Relaxed structures from a DFT study of Mo(NH3)F3 adsorbed on Mo/N-terminated β-Mo2N(001)

They can include metastable forms and reference structures, such as a clean host or a free molecule. Learned potentials proposed many of the starting structures, and made any amorphous part.

A slab (F3H3Mo73N37), relaxed in rev-vdW-DF2 with the first 72 atoms held:
116
Lattice="12.0037 0 0 -3.0009 9.0027 0 0 0 27.5" pbc="T T F"
Mo 1.511 1.5 6
Mo 7.512 1.5 6
Mo -1.49 4.501 6
Mo 4.511 4.501 6
Mo 1.51 7.502 6
Mo 7.512 7.502 6
N 0.01 0 6.094
N 6.012 0 6.094
N 3.011 3.001 6.094
N 9.013 3.001 6.094
N 0.01 6.002 6.094
N 6.012 6.002 6.094
Mo 4.511 1.5 6.189
Mo 10.513 1.5 6.189
Mo 1.511 4.501 6.189
Mo 7.512 4.501 6.189
Mo -1.49 7.502 6.189
Mo 4.511 7.502 6.189
Mo 3.011 0 7.997
Mo 9.013 0 7.997
Mo 0.01 3.001 7.997
Mo 6.012 3.001 7.997
Mo 3.011 6.002 7.997
Mo 9.013 6.002 7.997
N 1.511 1.5 8.091
N 7.512 1.5 8.091
N -1.49 4.501 8.091
N 4.511 4.501 8.091
N 1.51 7.502 8.091
N 7.512 7.502 8.091
Mo 0.01 0 8.185
Mo 6.012 0 8.185
Mo 3.011 3.001 8.185
Mo 9.013 3.001 8.185
Mo 0.01 6.002 8.185
Mo 6.012 6.002 8.185
Mo 4.511 1.5 9.993
Mo 10.513 1.5 9.993
Mo 1.511 4.501 9.993
Mo 7.512 4.501 9.993
Mo -1.49 7.502 9.993
Mo 4.511 7.502 9.993
N 3.011 0 10.088
N 9.013 0 10.088
N 0.01 3.001 10.088
N 6.012 3.001 10.088
N 3.011 6.002 10.088
N 9.013 6.002 10.088
Mo 1.511 1.5 10.182
Mo 7.512 1.5 10.182
Mo -1.49 4.501 10.182
Mo 4.511 4.501 10.182
Mo 1.51 7.502 10.182
Mo 7.512 7.502 10.182
Mo 0.01 0 11.99
Mo 6.012 0 11.99
Mo 3.011 3.001 11.99
Mo 9.013 3.001 11.99
Mo 0.01 6.002 11.99
Mo 6.012 6.002 11.99
N 4.511 1.5 12.084
N 10.513 1.5 12.084
N 1.511 4.501 12.084
N 7.512 4.501 12.084
N -1.49 7.502 12.084
N 4.511 7.502 12.084
Mo 3.011 0 12.178
Mo 9.013 0 12.178
Mo 0.01 3.001 12.178
Mo 6.012 3.001 12.178
Mo 3.011 6.002 12.178
Mo 9.013 6.002 12.178
N 6.014 0.005 14.022
N 9.03 2.988 14.049
N 6.015 6.005 14.024
N 0.013 -0.001 14.053
Mo 7.479 1.52 14.069
N 3.001 3.018 14.06
N 0.016 6.002 14.062
Mo 7.536 7.467 14.064
Mo 1.492 1.514 14.166
Mo 10.584 1.56 14.232
Mo -1.469 4.484 14.165
Mo 4.517 4.538 14.155
Mo 7.518 4.476 14.248
Mo 1.537 7.512 14.154
Mo 4.514 1.53 14.254
Mo 1.5 4.499 14.276
Mo -1.498 7.493 14.259
Mo 4.471 7.465 14.272
Mo -0.002 2.985 15.989
Mo 3.028 2.95 16.047
Mo 6.018 3 15.962
Mo 9.029 3.042 16.044
Mo 9.019 6.001 15.966
Mo -0.012 8.994 15.966
Mo 0.053 0.02 16.054
Mo -0.041 6.013 16.054
Mo 3.026 6.025 16.099
Mo 5.983 5.986 16.089
Mo 3.009 8.979 16.087
N 7.512 1.565 16.205
N 7.586 7.483 16.19
Mo 5.942 8.926 16.219
N 4.508 4.449 16.289
N 1.449 7.517 16.278
N 1.515 1.516 16.363
N -1.472 4.496 16.361
Mo 4.762 7.744 17.822
F 3.088 6.09 18.141
F 6.205 0.026 18.194
F 6.044 6.184 18.196
H 9.027 0.068 19.872
N 5.338 8.314 19.922
H 5.761 7.525 20.418
H 4.529 8.65 20.454

A slab (F3H3Mo73N37), relaxed in rev-vdW-DF2 with the first 72 atoms held:
116
Lattice="12.0037 0 0 -3.0009 9.0027 0 0 0 27.5" pbc="T T F"
Mo 1.511 1.5 6
Mo 7.512 1.5 6
Mo -1.49 4.501 6
Mo 4.511 4.501 6
Mo 1.51 7.502 6
Mo 7.512 7.502 6
N 0.01 0 6.094
N 6.012 0 6.094
N 3.011 3.001 6.094
N 9.013 3.001 6.094
N 0.01 6.002 6.094
N 6.012 6.002 6.094
Mo 4.511 1.5 6.189
Mo 10.513 1.5 6.189
Mo 1.511 4.501 6.189
Mo 7.512 4.501 6.189
Mo -1.49 7.502 6.189
Mo 4.511 7.502 6.189
Mo 3.011 0 7.997
Mo 9.013 0 7.997
Mo 0.01 3.001 7.997
Mo 6.012 3.001 7.997
Mo 3.011 6.002 7.997
Mo 9.013 6.002 7.997
N 1.511 1.5 8.091
N 7.512 1.5 8.091
N -1.49 4.501 8.091
N 4.511 4.501 8.091
N 1.51 7.502 8.091
N 7.512 7.502 8.091
Mo 0.01 0 8.185
Mo 6.012 0 8.185
Mo 3.011 3.001 8.185
Mo 9.013 3.001 8.185
Mo 0.01 6.002 8.185
Mo 6.012 6.002 8.185
Mo 4.511 1.5 9.993
Mo 10.513 1.5 9.993
Mo 1.511 4.501 9.993
Mo 7.512 4.501 9.993
Mo -1.49 7.502 9.993
Mo 4.511 7.502 9.993
N 3.011 0 10.088
N 9.013 0 10.088
N 0.01 3.001 10.088
N 6.012 3.001 10.088
N 3.011 6.002 10.088
N 9.013 6.002 10.088
Mo 1.511 1.5 10.182
Mo 7.512 1.5 10.182
Mo -1.49 4.501 10.182
Mo 4.511 4.501 10.182
Mo 1.51 7.502 10.182
Mo 7.512 7.502 10.182
Mo 0.01 0 11.99
Mo 6.012 0 11.99
Mo 3.011 3.001 11.99
Mo 9.013 3.001 11.99
Mo 0.01 6.002 11.99
Mo 6.012 6.002 11.99
N 4.511 1.5 12.084
N 10.513 1.5 12.084
N 1.511 4.501 12.084
N 7.512 4.501 12.084
N -1.49 7.502 12.084
N 4.511 7.502 12.084
Mo 3.011 0 12.178
Mo 9.013 0 12.178
Mo 0.01 3.001 12.178
Mo 6.012 3.001 12.178
Mo 3.011 6.002 12.178
Mo 9.013 6.002 12.178
N 3.012 2.999 14.048
N 0.024 5.982 14.045
N 6.001 6.016 14.044
N -2.984 8.996 14.044
N 6.013 0.001 14.05
Mo 1.501 1.473 14.14
Mo 7.517 1.526 14.132
N 9.01 3.002 14.052
Mo 10.497 4.487 14.137
Mo 7.535 7.517 14.145
Mo 1.559 4.539 14.246
Mo 4.503 4.508 14.155
Mo -1.492 7.488 14.243
Mo 1.527 7.487 14.152
Mo 4.462 7.461 14.246
Mo 4.514 1.506 14.253
Mo 10.516 1.502 14.28
Mo 7.51 4.516 14.254
Mo 3.024 0.007 15.978
Mo 0.029 3.016 15.999
Mo 3.048 3.009 16.04
Mo 6 2.985 15.967
Mo 3.014 5.999 15.976
Mo 6.011 5.965 16.032
Mo 9.017 6.001 15.966
Mo -0.004 6.062 16.032
Mo 2.958 8.996 16.042
Mo 5.99 8.993 15.997
Mo 11.947 0.06 16.199
N 7.453 1.5 16.244
Mo 9.062 2.965 16.155
N 1.59 1.484 16.263
N 4.511 4.508 16.344
N -1.473 4.551 16.253
N 7.517 7.429 16.274
N 1.516 7.488 16.343
Mo 10.615 1.398 17.745
F 9.131 0.063 18.104
F -0.044 2.874 18.107
F 8.966 3.063 18.22
N 10.721 1.289 19.989
H 10.446 0.371 20.343
H -0.352 1.52 20.344
H 10.054 1.988 20.334

A slab (F3H3Mo73N37, net moment 1.1 μB), relaxed in rev-vdW-DF2 with the first 72 atoms held:
116
Lattice="12.0037 0 0 -3.0009 9.0027 0 0 0 27.5" pbc="T T F"
Mo 1.511 1.5 6
Mo 7.512 1.5 6
Mo -1.49 4.501 6
Mo 4.511 4.501 6
Mo 1.51 7.502 6
Mo 7.512 7.502 6
N 0.01 0 6.094
N 6.012 0 6.094
N 3.011 3.001 6.094
N 9.013 3.001 6.094
N 0.01 6.002 6.094
N 6.012 6.002 6.094
Mo 4.511 1.5 6.189
Mo 10.513 1.5 6.189
Mo 1.511 4.501 6.189
Mo 7.512 4.501 6.189
Mo -1.49 7.502 6.189
Mo 4.511 7.502 6.189
Mo 3.011 0 7.997
Mo 9.013 0 7.997
Mo 0.01 3.001 7.997
Mo 6.012 3.001 7.997
Mo 3.011 6.002 7.997
Mo 9.013 6.002 7.997
N 1.511 1.5 8.091
N 7.512 1.5 8.091
N -1.49 4.501 8.091
N 4.511 4.501 8.091
N 1.51 7.502 8.091
N 7.512 7.502 8.091
Mo 0.01 0 8.185
Mo 6.012 0 8.185
Mo 3.011 3.001 8.185
Mo 9.013 3.001 8.185
Mo 0.01 6.002 8.185
Mo 6.012 6.002 8.185
Mo 4.511 1.5 9.993
Mo 10.513 1.5 9.993
Mo 1.511 4.501 9.993
Mo 7.512 4.501 9.993
Mo -1.49 7.502 9.993
Mo 4.511 7.502 9.993
N 3.011 0 10.088
N 9.013 0 10.088
N 0.01 3.001 10.088
N 6.012 3.001 10.088
N 3.011 6.002 10.088
N 9.013 6.002 10.088
Mo 1.511 1.5 10.182
Mo 7.512 1.5 10.182
Mo -1.49 4.501 10.182
Mo 4.511 4.501 10.182
Mo 1.51 7.502 10.182
Mo 7.512 7.502 10.182
Mo 0.01 0 11.99
Mo 6.012 0 11.99
Mo 3.011 3.001 11.99
Mo 9.013 3.001 11.99
Mo 0.01 6.002 11.99
Mo 6.012 6.002 11.99
N 4.511 1.5 12.084
N 10.513 1.5 12.084
N 1.511 4.501 12.084
N 7.512 4.501 12.084
N -1.49 7.502 12.084
N 4.511 7.502 12.084
Mo 3.011 0 12.178
Mo 9.013 0 12.178
Mo 0.01 3.001 12.178
Mo 6.012 3.001 12.178
Mo 3.011 6.002 12.178
Mo 9.013 6.002 12.178
N 3.019 2.995 14.032
N -0.004 0.018 14.053
N 9.013 3.004 14.054
N 0.005 6.005 14.056
N 6.008 5.998 14.055
N 3.018 8.989 14.053
Mo 1.506 1.53 14.151
Mo 7.514 1.498 14.156
Mo -1.491 4.516 14.156
Mo 1.527 4.484 14.244
Mo 4.493 4.497 14.156
Mo -1.49 7.515 14.243
Mo 1.5 7.495 14.156
Mo 7.497 7.516 14.152
Mo 4.514 1.488 14.26
Mo 10.478 1.471 14.251
Mo 7.513 4.497 14.26
Mo 4.549 7.532 14.254
Mo 6.023 0.028 16.045
Mo 9.011 0.007 15.979
Mo 6.019 3.009 15.975
Mo 8.983 2.987 16.049
Mo 6.062 6.01 16.05
Mo 9.013 6.014 15.987
Mo -2.978 8.939 16.049
Mo -0.007 8.991 15.973
Mo 0.022 3.027 16.071
Mo 2.973 3.028 16.106
Mo 0.091 5.928 16.078
Mo 2.99 5.981 16.071
N 1.498 1.46 16.268
N 4.566 4.497 16.27
N 10.441 4.519 16.28
N 7.499 7.517 16.347
N 1.503 7.564 16.288
N 7.515 1.495 16.35
Mo 1.442 4.56 18.009
F 0.046 3.111 18.232
F 2.885 3.114 18.19
F 2.899 5.952 18.229
H -0.69 6.622 18.267
N -0.031 6.04 18.837
H 0.513 6.715 19.393
H -0.636 5.504 19.475
